Relaxed structures from a DFT study of B substituting for Si at the coincidence interface of Si-terminated CoSi2(111) with β-Si3N4(0001)

They can include metastable forms and reference structures, such as a clean host or a free molecule. Learned potentials proposed many of the starting structures, and made any amorphous part.

A periodic cell (BCo20N32Si63), relaxed in r2SCAN with the first 26 atoms held:
116
Lattice="7.5171 0 0 -3.7586 6.51 0 3.7586 -2.17 27.2728" pbc="T T T"
Si 3.755 2.171 0.519
Si 0.167 2.176 0.615
Si -1.964 5.275 0.615
Si 1.785 5.571 0.615
Si 9.728 -1.459 23.218
Si 5.142 -1.187 23.218
Si 7.67 2.648 23.218
N -0.004 4.341 23.22
N 2.367 0.247 23.263
N 6.115 1.931 23.263
N 2.783 4.335 23.263
N 8.937 -1.884 24.659
N 5.17 -0.29 24.659
N 8.434 2.176 24.659
Si 2.268 1.125 24.775
Si 5.404 1.406 24.775
N 3.755 2.171 24.774
Si 3.593 3.982 24.775
Si 9.295 -1.256 26.278
Si 5.535 -0.913 26.278
Si 7.711 2.172 26.278
Si 3.755 2.171 26.638
Co 7.246 -2.151 27.038
Co 9.51 0.845 27.038
Co 5.784 1.308 27.038
Co -0.004 4.341 27.212
Si 3.683 0.041 2.114
Si 5.622 3.228 2.118
Si 1.893 3.326 2.118
Si 7.48 0.029 2.209
Co 0.019 2.215 2.885
Co 3.735 2.2 2.884
Co -1.928 5.407 2.879
Co 1.814 5.497 2.915
Si 1.867 1.094 3.659
Si 5.624 1.151 3.704
Si -0.037 4.373 3.7
Si 3.702 4.37 3.694
Si -0.039 2.225 5.197
Si 3.715 2.221 5.197
Si -1.928 5.466 5.19
Si 1.823 5.486 5.236
Co 1.834 1.133 5.949
Co 5.595 1.174 6.028
Co -0.078 4.38 6.029
Co 3.727 4.385 6.005
Si 3.709 0.058 6.747
Si 7.47 0.055 6.74
Si 1.828 3.312 6.726
Si 5.585 3.317 6.863
Si 1.794 1.177 8.227
Si 5.592 1.174 8.328
Si -0.097 4.397 8.342
Si 3.728 4.42 8.297
Co 3.657 0.088 9.049
Co 1.812 3.355 9.021
Co 7.465 0.087 9.051
Co 5.566 3.327 9.448
Si 3.635 2.227 9.655
Si 1.82 5.525 9.798
Si -1.949 5.561 9.779
Si 0.001 2.216 9.89
Si 3.751 0.193 11.315
Si 2.038 3.386 11.294
Si 7.555 -0.015 11.405
B 6.166 2.984 11.486
Co 4.211 2.554 11.77
Co 5.462 4.918 12.039
Co 5.54 -0.83 12.129
Co 0.408 2.103 12.164
Si 0.052 4.294 12.47
Si 2.018 0.81 12.824
Si 5.849 1.306 12.815
Si 3.505 4.398 12.916
Si 5.236 -1.133 14.378
Si 0.195 2.5 14.376
N 0.008 4.307 14.354
Si 5.882 5.03 14.36
N 2.361 0.226 14.453
N 6.123 1.853 14.486
N 2.827 4.32 14.524
N 5.144 -0.268 15.896
Si 2.385 1.139 15.91
Si 5.32 1.435 15.922
N 0.992 2.138 15.891
N 3.766 2.134 15.908
Si 3.607 3.828 15.948
N 5.167 4.544 15.887
N 0.011 4.31 17.344
Si 5.146 -1.179 17.364
N 2.363 0.2 17.372
N 6.149 1.901 17.376
Si 0.2 2.607 17.358
N 2.789 4.333 17.39
Si 5.96 4.998 17.361
N 5.162 -0.241 18.829
Si 2.39 1.124 18.844
Si 5.34 1.472 18.846
N 0.993 2.131 18.83
N 3.764 2.151 18.849
N 5.139 4.557 18.832
Si 3.566 3.855 18.859
Si 9.705 -1.503 20.3
Si 5.138 -1.158 20.299
N 2.364 0.21 20.318
N 6.147 1.921 20.315
Si 7.72 2.622 20.296
N 0.004 4.327 20.291
N 2.775 4.343 20.321
N 5.164 -0.236 21.765
Si 2.377 1.15 21.786
Si 5.328 1.476 21.787
N 0.976 2.147 21.769
N 3.758 2.164 21.798
Si 3.571 3.867 21.793
N 5.135 4.581 21.769

A periodic cell (BCo20N32Si63), relaxed in r2SCAN with the first 26 atoms held:
116
Lattice="7.5171 0 0 -3.7586 6.51 0 3.7586 -2.17 27.2728" pbc="T T T"
Si 3.755 2.171 0.519
Si 0.167 2.176 0.615
Si -1.964 5.275 0.615
Si 1.785 5.571 0.615
Si 9.728 -1.459 23.218
Si 5.142 -1.187 23.218
Si 7.67 2.648 23.218
N -0.004 4.341 23.22
N 2.367 0.247 23.263
N 6.115 1.931 23.263
N 2.783 4.335 23.263
N 8.937 -1.884 24.659
N 5.17 -0.29 24.659
N 8.434 2.176 24.659
Si 2.268 1.125 24.775
Si 5.404 1.406 24.775
N 3.755 2.171 24.774
Si 3.593 3.982 24.775
Si 9.295 -1.256 26.278
Si 5.535 -0.913 26.278
Si 7.711 2.172 26.278
Si 3.755 2.171 26.638
Co 7.246 -2.151 27.038
Co 9.51 0.845 27.038
Co 5.784 1.308 27.038
Co -0.004 4.341 27.212
Si 3.702 0.015 2.115
Si 5.643 3.203 2.116
Si 1.915 3.29 2.115
Si 7.512 0 2.207
Co 0.046 2.182 2.883
Co 3.757 2.17 2.883
Co -1.9 5.379 2.884
Co 1.843 5.463 2.885
Si 1.894 1.063 3.68
Si 5.651 1.114 3.68
Si -0.002 4.343 3.68
Si 3.728 4.34 3.679
Si -0.001 2.171 5.201
Si 3.752 2.169 5.199
Si -1.886 5.419 5.2
Si 1.869 5.429 5.202
Co 1.874 1.085 5.979
Co 5.63 1.085 5.98
Co -0.007 4.34 5.988
Co 3.752 4.339 5.979
Si 7.511 0 6.748
Si 3.747 0.001 6.762
Si 5.633 3.249 6.76
Si 1.876 3.259 6.761
Si 1.86 1.103 8.275
Si 5.614 1.063 8.275
Si -0.008 4.337 8.289
Si 3.773 4.336 8.275
Co 3.707 -0.006 9.094
Co 7.509 0 9.06
Co 5.657 3.218 9.089
Co 1.892 3.294 9.088
Si 3.753 2.171 9.739
Si 0.042 2.153 9.811
Si -1.927 5.394 9.811
Si 1.868 5.473 9.81
Si 3.548 -0.133 11.376
Si 7.507 -0.004 11.427
Si 5.834 3.138 11.375
Si 1.863 3.484 11.373
Co 3.751 2.16 11.982
Co 5.494 -0.846 12.149
Co 0.269 2.162 12.149
Co 5.483 5.181 12.149
B -0.01 4.336 12.564
Si 1.95 0.905 12.896
Si 5.741 1.239 12.897
Si 3.557 4.349 12.894
N -0.007 4.337 14.22
Si 5.222 -1.137 14.367
Si 0.155 2.546 14.366
Si 5.877 5.092 14.366
N 2.336 0.285 14.507
N 6.089 1.883 14.507
N 2.829 4.333 14.506
N 5.122 -0.263 15.89
Si 2.356 1.194 15.943
Si 5.294 1.446 15.944
N 0.963 2.197 15.89
N 3.752 2.168 15.941
Si 3.606 3.864 15.943
N 5.171 4.569 15.89
N -0.006 4.338 17.349
Si 5.136 -1.162 17.366
N 2.337 0.233 17.388
N 6.136 1.91 17.388
Si 0.177 2.636 17.366
N 2.785 4.362 17.389
Si 5.945 5.031 17.365
N 5.148 -0.226 18.835
N 0.982 2.159 18.834
N 5.13 4.574 18.835
Si 2.375 1.148 18.857
Si 5.327 1.486 18.858
N 3.753 2.169 18.863
Si 3.558 3.873 18.858
Si 9.697 -1.49 20.302
Si 5.13 -1.147 20.302
N 2.354 0.223 20.323
N 6.14 1.931 20.322
Si 7.711 2.636 20.301
N -0.005 4.34 20.297
N 2.768 4.356 20.323
N 5.159 -0.23 21.77
Si 2.373 1.157 21.791
Si 5.322 1.481 21.791
N 0.973 2.154 21.77
N 3.754 2.17 21.802
Si 3.567 3.873 21.791
N 5.131 4.586 21.77

A periodic cell (BCo20N32Si63), relaxed in r2SCAN with the first 26 atoms held:
116
Lattice="7.5171 0 0 -3.7586 6.51 0 3.7586 -2.17 27.2728" pbc="T T T"
Si 3.755 2.171 0.519
Si 0.167 2.176 0.615
Si -1.964 5.275 0.615
Si 1.785 5.571 0.615
Si 9.728 -1.459 23.218
Si 5.142 -1.187 23.218
Si 7.67 2.648 23.218
N -0.004 4.341 23.22
N 2.367 0.247 23.263
N 6.115 1.931 23.263
N 2.783 4.335 23.263
N 8.937 -1.884 24.659
N 5.17 -0.29 24.659
N 8.434 2.176 24.659
Si 2.268 1.125 24.775
Si 5.404 1.406 24.775
N 3.755 2.171 24.774
Si 3.593 3.982 24.775
Si 9.295 -1.256 26.278
Si 5.535 -0.913 26.278
Si 7.711 2.172 26.278
Si 3.755 2.171 26.638
Co 7.246 -2.151 27.038
Co 9.51 0.845 27.038
Co 5.784 1.308 27.038
Co -0.004 4.341 27.212
Si 3.71 0.023 2.115
Si 5.653 3.209 2.114
Si 1.923 3.297 2.115
Si 7.524 0.009 2.208
Co 0.055 2.189 2.885
Co 3.767 2.176 2.884
Co -1.889 5.386 2.885
Co 1.855 5.473 2.882
Si 1.906 1.071 3.682
Si 5.662 1.121 3.681
Si 3.74 4.347 3.675
Si 0.011 4.351 3.677
Si 0.017 2.184 5.203
Si 3.77 2.179 5.201
Si -1.864 5.434 5.202
Si 1.891 5.439 5.199
Co 1.892 1.103 5.983
Co 5.648 1.091 5.983
Co 0.022 4.357 5.984
Co 3.773 4.351 5.971
Si 7.533 0.01 6.749
Si 5.66 3.265 6.739
Si 3.763 0.015 6.778
Si 1.901 3.277 6.772
Si 1.884 1.13 8.276
Si 5.631 1.066 8.276
Si 3.827 4.347 8.264
Si 0.033 4.369 8.293
Co 5.711 3.224 9.048
Co 3.705 0.028 9.121
Co 7.534 0.005 9.06
Co 1.945 3.331 9.109
Si 0.101 2.164 9.801
Si 3.794 2.217 9.797
Si 1.88 5.505 9.838
Si -1.912 5.395 9.859
Si 5.807 3.066 11.276
Si 7.484 -0.009 11.423
Si 3.68 0.15 11.353
Si 2.03 3.512 11.407
Co 0.318 2.154 12.136
Co 3.839 2.345 12.095
Co 5.499 -0.832 12.181
Co 5.233 5.003 12.241
Si -0.052 4.363 12.526
Si 1.907 0.794 12.875
Si 5.793 1.245 12.892
B 3.416 4.561 13.085
Si 5.205 -1.125 14.397
Si 0.163 2.536 14.385
N -0.03 4.337 14.394
N 2.843 4.363 14.444
Si 5.811 5.059 14.401
N 2.318 0.252 14.5
N 6.1 1.873 14.512
N 5.131 -0.253 15.909
Si 2.356 1.17 15.934
Si 5.292 1.454 15.945
N 0.97 2.179 15.899
N 3.741 2.159 15.907
Si 3.577 3.854 15.915
N 5.131 4.562 15.92
Si 5.123 -1.165 17.375
N 2.34 0.222 17.386
N 6.13 1.918 17.39
Si 0.177 2.633 17.37
N -0.017 4.334 17.36
N 2.759 4.34 17.373
Si 5.931 5.02 17.377
N 5.149 -0.228 18.838
N 0.977 2.15 18.836
Si 3.544 3.866 18.848
N 5.113 4.574 18.841
Si 2.372 1.14 18.855
Si 5.324 1.485 18.859
N 3.748 2.163 18.852
Si 9.689 -1.494 20.304
Si 5.125 -1.151 20.305
N 2.352 0.219 20.322
N 6.136 1.931 20.322
Si 7.707 2.634 20.302
N -0.011 4.337 20.296
N 2.759 4.347 20.319
N 5.158 -0.231 21.77
Si 2.372 1.155 21.79
Si 5.321 1.48 21.793
N 0.971 2.152 21.769
N 3.752 2.168 21.799
Si 3.564 3.871 21.79
N 5.127 4.586 21.772

A periodic cell (BCo20N32Si63), relaxed in r2SCAN with the first 26 atoms held:
116
Lattice="7.5171 0 0 -3.7586 6.51 0 3.7586 -2.17 27.2728" pbc="T T T"
Si 3.755 2.171 0.519
Si 0.167 2.176 0.615
Si -1.964 5.275 0.615
Si 1.785 5.571 0.615
Si 9.728 -1.459 23.218
Si 5.142 -1.187 23.218
Si 7.67 2.648 23.218
N -0.004 4.341 23.22
N 2.367 0.247 23.263
N 6.115 1.931 23.263
N 2.783 4.335 23.263
N 8.937 -1.884 24.659
N 5.17 -0.29 24.659
N 8.434 2.176 24.659
Si 2.268 1.125 24.775
Si 5.404 1.406 24.775
N 3.755 2.171 24.774
Si 3.593 3.982 24.775
Si 9.295 -1.256 26.278
Si 5.535 -0.913 26.278
Si 7.711 2.172 26.278
Si 3.755 2.171 26.638
Co 7.246 -2.151 27.038
Co 9.51 0.845 27.038
Co 5.784 1.308 27.038
Co -0.004 4.341 27.212
Si 3.701 0.018 2.113
Si 5.641 3.202 2.114
Si 1.918 3.289 2.113
Si 7.513 0.001 2.209
Co 0.046 2.182 2.878
Co 3.756 2.17 2.888
Co -1.901 5.379 2.88
Co 1.845 5.465 2.879
Si 1.893 1.062 3.681
Si 5.652 1.113 3.682
Si -0.002 4.344 3.659
Si 3.728 4.341 3.681
Si -0.001 2.167 5.192
Si 3.753 2.169 5.202
Si -1.89 5.421 5.193
Si 1.873 5.43 5.192
Co 1.862 1.078 5.983
Co 5.643 1.077 5.983
Co -0.006 4.339 5.96
Co 3.753 4.352 5.984
Si 3.748 0 6.73
Si 5.633 3.25 6.73
Si 1.875 3.258 6.73
Si 7.511 -0.001 6.8
Si 1.851 1.098 8.277
Si 5.623 1.057 8.275
Si -0.008 4.336 8.263
Si 3.772 4.345 8.276
Co 3.709 -0.013 9.036
Co 5.66 3.221 9.036
Co 1.885 3.295 9.035
Co 7.509 -0.001 9.138
Si 3.752 2.169 9.699
Si 0.035 2.172 9.788
Si -1.902 5.388 9.787
Si 1.852 5.456 9.788
Si 3.602 0.011 11.295
Si 5.696 3.12 11.296
Si 1.954 3.375 11.296
B 7.507 0.001 12.002
Co 3.752 2.17 11.964
Co 5.57 -0.829 12.121
Co 0.241 2.092 12.12
Co 5.433 5.246 12.119
Si -0.01 4.34 12.488
Si 1.943 0.888 12.865
Si 5.763 1.248 12.869
Si 3.54 4.373 12.868
N -0.009 4.341 14.345
Si 5.24 -1.125 14.387
Si 0.151 2.527 14.387
Si 5.857 5.109 14.386
N 2.325 0.294 14.5
N 6.088 1.875 14.503
N 2.837 4.342 14.503
N 5.132 -0.251 15.902
Si 2.361 1.191 15.944
Si 5.294 1.456 15.946
N 0.964 2.185 15.901
N 3.751 2.17 15.942
Si 3.598 3.864 15.945
N 5.157 4.577 15.901
Si 5.133 -1.158 17.374
N 2.344 0.232 17.39
N 6.135 1.921 17.391
Si 0.178 2.638 17.373
N -0.007 4.34 17.359
N 2.777 4.359 17.392
Si 5.944 5.031 17.373
N 5.15 -0.222 18.839
N 0.982 2.157 18.838
N 5.126 4.577 18.839
Si 2.377 1.147 18.86
Si 5.327 1.491 18.861
N 3.753 2.171 18.864
Si 3.554 3.874 18.86
Si 9.696 -1.49 20.304
Si 5.129 -1.145 20.305
N 2.355 0.222 20.324
N 6.14 1.934 20.324
Si 7.711 2.637 20.304
N -0.005 4.341 20.298
N 2.765 4.356 20.325
N 5.158 -0.229 21.771
Si 2.374 1.157 21.792
Si 5.322 1.482 21.793
N 0.974 2.154 21.771
N 3.754 2.171 21.802
Si 3.567 3.873 21.793
N 5.13 4.587 21.771

A slab (BCo20N32Si63), relaxed in r2SCAN with the first 26 atoms held:
116
Lattice="7.5171 0 0 -3.7586 6.51 0 0 0 38.84" pbc="T T F"
Si 0.153 2.648 15.513
N -0.004 4.341 15.516
Si -1.548 5.051 15.513
Si 1.383 5.323 15.513
N 2.367 0.247 15.559
N 6.115 1.93 15.559
N 2.783 4.335 15.559
N 0.917 2.176 16.954
N -2.339 4.626 16.954
N 1.41 6.22 16.954
Si 2.268 1.125 17.071
Si 5.404 1.406 17.071
N 3.755 2.171 17.07
Si 3.593 3.981 17.071
Si 0.194 2.171 18.574
Si -1.982 5.254 18.574
Si 1.775 5.597 18.574
Si 3.755 2.171 18.934
Co 1.993 0.845 19.334
Co 5.784 1.308 19.334
Co 3.487 4.359 19.334
Co -0.004 4.341 19.508
Si 7.513 0.001 20.088
Si 3.926 0.006 20.184
Si 1.795 3.105 20.184
Si 5.544 3.401 20.184
N -0.004 4.341 6.497
N 2.316 0.265 6.724
N 6.125 1.878 6.724
N 2.824 4.37 6.724
Si -0.029 2.67 6.978
Si -1.438 5.198 6.978
Si 1.456 5.154 6.978
Si 2.369 1.163 8.144
Si 5.32 1.474 8.144
Si 3.575 3.875 8.144
N 3.755 2.171 8.186
N 1.012 2.252 8.244
N -2.32 4.505 8.244
N 1.297 6.265 8.244
N 2.315 0.241 9.672
N 6.146 1.888 9.672
Si 0.178 2.627 9.724
N -0.004 4.341 9.678
N 2.804 4.383 9.672
Si -1.579 5.04 9.724
Si 1.389 5.355 9.724
Si 2.382 1.146 11.143
Si 5.329 1.494 11.143
N 3.755 2.171 11.148
Si 3.554 3.872 11.143
N 0.991 2.162 11.164
N -2.388 4.569 11.164
N 1.386 6.292 11.164
N 2.36 0.224 12.619
N 6.138 1.936 12.618
Si 0.192 2.638 12.618
N -0.004 4.341 12.608
N 2.766 4.352 12.619
Si -1.576 5.023 12.618
Si 1.374 5.362 12.618
Si 2.376 1.156 14.087
Si 5.323 1.484 14.087
N 0.976 2.151 14.074
N 3.755 2.171 14.099
Si 3.565 3.872 14.087
N -2.389 4.587 14.074
N 1.402 6.284 14.074
Si 1.887 1.029 21.673
Si 5.678 1.132 21.669
Si 3.702 4.365 21.673
Si -0.004 4.35 21.768
Co 1.856 3.211 22.436
Co 5.603 3.307 22.439
Co 3.816 0.011 22.453
Co 7.506 0.001 22.454
Si -0.036 2.172 23.217
Si 3.758 2.178 23.209
Si -1.868 5.461 23.229
Si 1.894 5.395 23.257
Si 1.869 3.241 24.737
Si -1.89 3.295 24.741
Si 3.773 0 24.761
Si 7.5 0 24.761
Co -0.02 2.194 25.503
Co 3.759 2.196 25.503
Co -1.881 5.461 25.524
Co 1.877 5.37 25.586
Si 5.632 1.077 26.199
Si 1.871 1.124 26.258
Si -0.039 4.343 26.341
Si 3.79 4.347 26.339
Si -0.084 2.197 27.799
Si 3.824 2.199 27.802
Si -1.885 5.55 27.791
Si 1.875 5.323 27.87
Co 5.627 0.978 28.46
Co 1.871 1.212 28.548
Co -0.219 4.286 28.73
Co 3.964 4.288 28.728
B 5.633 2.912 29.004
Si 0.018 0.06 29.305
Si 3.724 0.058 29.306
Si 1.874 3.331 29.38
Si 5.63 1.289 30.692
Si 1.872 1.308 30.842
Co -1.885 3.563 30.896
Si 0.081 4.628 30.95
Si 3.664 4.628 30.947
Co -0.038 0.268 31.617
Co 3.781 0.268 31.618
Co 1.873 3.498 31.686
Si -0.114 2.447 32.073
Si 3.86 2.449 32.073
Si -1.887 5.663 32.12
Si 1.872 5.706 32.336

A slab (BCo20N32Si63), relaxed in r2SCAN with the first 26 atoms held:
116
Lattice="7.5171 0 0 -3.7586 6.51 0 0 0 38.84" pbc="T T F"
Si 0.153 2.648 15.513
N -0.004 4.341 15.516
Si -1.548 5.051 15.513
Si 1.383 5.323 15.513
N 2.367 0.247 15.559
N 6.115 1.93 15.559
N 2.783 4.335 15.559
N 0.917 2.176 16.954
N -2.339 4.626 16.954
N 1.41 6.22 16.954
Si 2.268 1.125 17.071
Si 5.404 1.406 17.071
N 3.755 2.171 17.07
Si 3.593 3.981 17.071
Si 0.194 2.171 18.574
Si -1.982 5.254 18.574
Si 1.775 5.597 18.574
Si 3.755 2.171 18.934
Co 1.993 0.845 19.334
Co 5.784 1.308 19.334
Co 3.487 4.359 19.334
Co -0.004 4.341 19.508
Si 7.513 0.001 20.088
Si 3.926 0.006 20.184
Si 1.795 3.105 20.184
Si 5.544 3.401 20.184
N -0.004 4.341 6.496
N 2.316 0.265 6.724
N 6.125 1.878 6.724
N 2.824 4.37 6.724
Si -0.029 2.67 6.978
Si -1.437 5.198 6.978
Si 1.456 5.154 6.977
Si 2.369 1.163 8.144
Si 5.321 1.474 8.144
Si 3.575 3.875 8.144
N 3.755 2.171 8.186
N 1.012 2.252 8.244
N -2.32 4.505 8.244
N 1.297 6.265 8.244
N 2.315 0.241 9.672
N 6.146 1.888 9.672
Si 0.178 2.627 9.723
N -0.004 4.341 9.679
N 2.804 4.383 9.672
Si -1.578 5.04 9.723
Si 1.39 5.355 9.723
Si 2.382 1.146 11.143
Si 5.329 1.494 11.143
N 3.755 2.171 11.148
Si 3.554 3.872 11.143
N 0.991 2.162 11.164
N -2.388 4.569 11.164
N 1.386 6.292 11.164
N 2.36 0.224 12.619
N 6.138 1.936 12.618
Si 0.192 2.638 12.618
N -0.004 4.341 12.608
N 2.766 4.352 12.618
Si -1.576 5.023 12.618
Si 1.374 5.362 12.618
Si 2.377 1.156 14.087
Si 5.323 1.484 14.087
N 0.976 2.151 14.074
N 3.755 2.171 14.099
Si 3.565 3.872 14.087
N -2.389 4.587 14.074
N 1.403 6.284 14.074
Si 1.885 1.034 21.673
Si 5.675 1.131 21.672
Si 3.7 4.364 21.672
Si -0.005 4.348 21.769
Co 3.807 0.013 22.448
Co 7.511 0.005 22.445
Co 1.855 3.209 22.442
Co 5.601 3.303 22.444
Si -0.037 2.17 23.231
Si 3.755 2.175 23.22
Si 1.893 5.401 23.227
Si -1.872 5.457 23.228
Si 3.761 0.01 24.758
Si 7.511 0.009 24.753
Si 1.869 3.255 24.751
Si 5.626 3.272 24.753
Co -0.014 2.18 25.523
Co 3.752 2.183 25.519
Co -1.885 5.441 25.521
Co 1.88 5.425 25.518
Si 1.871 1.099 26.28
Si 5.63 1.09 26.279
Si -0.006 4.354 26.282
Si 3.756 4.352 26.29
Si -0.009 2.189 27.82
Si 3.751 2.191 27.819
Si -1.885 5.446 27.819
Si 1.873 5.444 27.816
Co 1.878 1.101 28.586
Co 5.622 1.097 28.586
Co -0.007 4.366 28.59
Co 3.754 4.357 28.61
Si -0.007 0.02 29.332
Si -1.881 3.265 29.328
Si 1.868 3.268 29.328
Si 3.75 0.015 29.367
Si 1.861 1.113 30.885
Si 5.641 1.113 30.885
Si -0.007 4.348 30.892
Si 3.751 4.364 30.908
Co -0.007 0.106 31.618
Co -1.817 3.236 31.612
Co 1.803 3.236 31.612
Co 3.75 0.022 31.667
B -0.008 2.194 31.685
Si 3.752 2.222 32.266
Si -1.914 5.432 32.269
Si 1.899 5.433 32.27

A slab (BCo20N32Si63), relaxed in r2SCAN with the first 26 atoms held:
116
Lattice="7.5171 0 0 -3.7586 6.51 0 0 0 38.84" pbc="T T F"
Si 0.153 2.648 15.513
N -0.004 4.341 15.516
Si -1.548 5.051 15.513
Si 1.383 5.323 15.513
N 2.367 0.247 15.559
N 6.115 1.93 15.559
N 2.783 4.335 15.559
N 0.917 2.176 16.954
N -2.339 4.626 16.954
N 1.41 6.22 16.954
Si 2.268 1.125 17.071
Si 5.404 1.406 17.071
N 3.755 2.171 17.07
Si 3.593 3.981 17.071
Si 0.194 2.171 18.574
Si -1.982 5.254 18.574
Si 1.775 5.597 18.574
Si 3.755 2.171 18.934
Co 1.993 0.845 19.334
Co 5.784 1.308 19.334
Co 3.487 4.359 19.334
Co -0.004 4.341 19.508
Si 7.513 0.001 20.088
Si 3.926 0.006 20.184
Si 1.795 3.105 20.184
Si 5.544 3.401 20.184
N -0.004 4.341 6.495
N 2.316 0.265 6.723
N 6.124 1.878 6.723
N 2.823 4.369 6.723
Si -0.03 2.67 6.976
Si -1.438 5.198 6.976
Si 1.455 5.154 6.976
Si 2.368 1.163 8.143
Si 5.32 1.474 8.143
Si 3.575 3.875 8.143
N 3.755 2.171 8.185
N 1.012 2.252 8.242
N -2.321 4.505 8.243
N 1.297 6.265 8.242
N 2.314 0.241 9.671
N 6.146 1.888 9.671
Si 0.178 2.627 9.722
N -0.004 4.341 9.677
N 2.804 4.383 9.671
Si -1.579 5.04 9.722
Si 1.389 5.355 9.722
Si 2.382 1.146 11.143
Si 5.328 1.494 11.142
N 3.755 2.171 11.147
Si 3.554 3.872 11.143
N 0.991 2.162 11.163
N -2.388 4.568 11.163
N 1.385 6.292 11.163
N 2.36 0.224 12.618
N 6.138 1.936 12.618
Si 0.191 2.638 12.617
N -0.004 4.341 12.608
N 2.766 4.352 12.618
Si -1.577 5.023 12.617
Si 1.374 5.361 12.617
Si 2.376 1.156 14.086
Si 5.322 1.484 14.086
N 0.976 2.151 14.074
N 3.755 2.171 14.098
Si 3.565 3.872 14.086
N -2.389 4.587 14.074
N 1.402 6.284 14.074
Si 1.886 1.026 21.676
Si 5.675 1.125 21.673
Si 3.699 4.357 21.675
Si -0.003 4.342 21.768
Co 3.814 0.002 22.448
Co 1.856 3.207 22.446
Co 5.601 3.296 22.437
Co 3.746 6.503 22.447
Si -0.038 2.162 23.218
Si 3.756 2.166 23.211
Si -1.871 5.449 23.217
Si 1.892 5.394 23.261
Si 5.625 3.26 24.741
Si 1.868 3.246 24.756
Si 0.008 6.503 24.756
Si 3.745 6.502 24.755
Co -0.018 2.167 25.505
Co 3.753 2.168 25.505
Co -1.884 5.428 25.504
Co 1.874 5.412 25.59
Si 1.869 1.086 26.258
Si 5.629 1.083 26.291
Si -0.015 4.333 26.293
Si 3.761 4.335 26.291
Si -0.014 2.166 27.783
Si 3.753 2.165 27.785
Si -1.886 5.417 27.782
Si 1.873 5.417 27.876
Co 1.871 1.079 28.552
Co 5.628 1.186 28.647
Co -0.104 4.278 28.646
Co 3.85 4.276 28.645
B 5.635 3.243 28.697
Si 1.871 3.229 29.335
Si -3.75 6.509 29.337
Si -0.025 6.509 29.337
Co 5.63 3.243 30.683
Si 5.63 0.981 30.9
Si 1.872 1.074 30.851
Si 0.074 4.374 30.897
Si 3.67 4.375 30.896
Co 1.872 3.258 31.661
Co 0.005 6.49 31.664
Co 3.739 6.49 31.665
Si -0.047 2.181 32.089
Si 3.791 2.181 32.09
Si -1.887 5.363 32.084
Si 1.872 5.412 32.334

A slab (BCo20N32Si63), relaxed in r2SCAN with the first 26 atoms held:
116
Lattice="7.5171 0 0 -3.7586 6.51 0 0 0 38.84" pbc="T T F"
Si 0.153 2.648 15.513
N -0.004 4.341 15.516
Si -1.548 5.051 15.513
Si 1.383 5.323 15.513
N 2.367 0.247 15.559
N 6.115 1.93 15.559
N 2.783 4.335 15.559
N 0.917 2.176 16.954
N -2.339 4.626 16.954
N 1.41 6.22 16.954
Si 2.268 1.125 17.071
Si 5.404 1.406 17.071
N 3.755 2.171 17.07
Si 3.593 3.981 17.071
Si 0.194 2.171 18.574
Si -1.982 5.254 18.574
Si 1.775 5.597 18.574
Si 3.755 2.171 18.934
Co 1.993 0.845 19.334
Co 5.784 1.308 19.334
Co 3.487 4.359 19.334
Co -0.004 4.341 19.508
Si 7.513 0.001 20.088
Si 3.926 0.006 20.184
Si 1.795 3.105 20.184
Si 5.544 3.401 20.184
N -0.004 4.341 6.496
N 2.316 0.265 6.724
N 6.125 1.878 6.724
N 2.824 4.37 6.724
Si -0.029 2.67 6.978
Si -1.438 5.198 6.978
Si 1.456 5.154 6.977
Si 2.369 1.163 8.144
Si 5.32 1.474 8.144
Si 3.575 3.875 8.144
N 3.755 2.171 8.186
N 1.012 2.252 8.244
N -2.32 4.505 8.244
N 1.297 6.265 8.244
N 2.315 0.241 9.672
N 6.146 1.888 9.672
Si 0.178 2.627 9.723
N -0.004 4.341 9.678
N 2.804 4.382 9.672
Si -1.579 5.04 9.723
Si 1.39 5.355 9.723
Si 2.382 1.146 11.143
Si 5.329 1.494 11.143
N 3.755 2.171 11.148
Si 3.554 3.872 11.143
N 0.991 2.161 11.164
N -2.388 4.569 11.164
N 1.386 6.292 11.164
N 2.36 0.224 12.618
N 6.138 1.936 12.618
Si 0.191 2.637 12.618
N -0.004 4.341 12.608
N 2.766 4.352 12.618
Si -1.576 5.023 12.618
Si 1.374 5.361 12.618
Si 2.376 1.156 14.087
Si 5.322 1.484 14.087
N 0.976 2.151 14.074
N 3.755 2.171 14.099
Si 3.565 3.872 14.087
N -2.39 4.587 14.074
N 1.403 6.284 14.074
Si 1.881 1.037 21.677
Si 5.671 1.135 21.672
Si 3.699 4.363 21.672
Si -0.013 4.345 21.768
Co 3.8 0.015 22.441
Co 7.508 0.006 22.44
Co 1.85 3.211 22.439
Co 5.595 3.303 22.457
Si -0.038 2.17 23.235
Si 3.746 2.173 23.23
Si 1.888 5.402 23.208
Si -1.876 5.461 23.235
Si 3.753 0.012 24.745
Si 7.51 0.011 24.744
Si 1.864 3.251 24.743
Si 5.62 3.27 24.768
Co 0 2.168 25.535
Co 3.726 2.168 25.538
Co 1.873 5.428 25.491
Co -1.888 5.464 25.537
Si 5.625 1.093 26.253
Si -0.012 4.349 26.255
Si 3.752 4.351 26.252
Si 1.864 1.1 26.371
Si -0.006 2.183 27.827
Si 3.735 2.183 27.831
Si 1.868 5.442 27.783
Si -1.891 5.453 27.83
Co 5.622 1.102 28.54
Co -0.011 4.356 28.539
Co 3.748 4.354 28.538
Co 1.865 1.1 28.746
Si 1.867 3.318 29.292
Si 5.627 3.269 29.327
Si 0.03 6.497 29.29
Si 3.7 6.497 29.29
Si 5.626 1.108 30.83
Si -0.011 4.361 30.831
Si 3.748 4.36 30.829
Co 0.049 0.058 31.548
Co 3.686 0.059 31.549
Co 1.868 3.207 31.553
Co -1.89 3.278 31.651
B 1.869 1.108 31.778
Si 1.868 5.45 32.141
Si -0.003 2.187 32.193
Si 3.74 2.188 32.195
Si -1.891 5.46 32.189
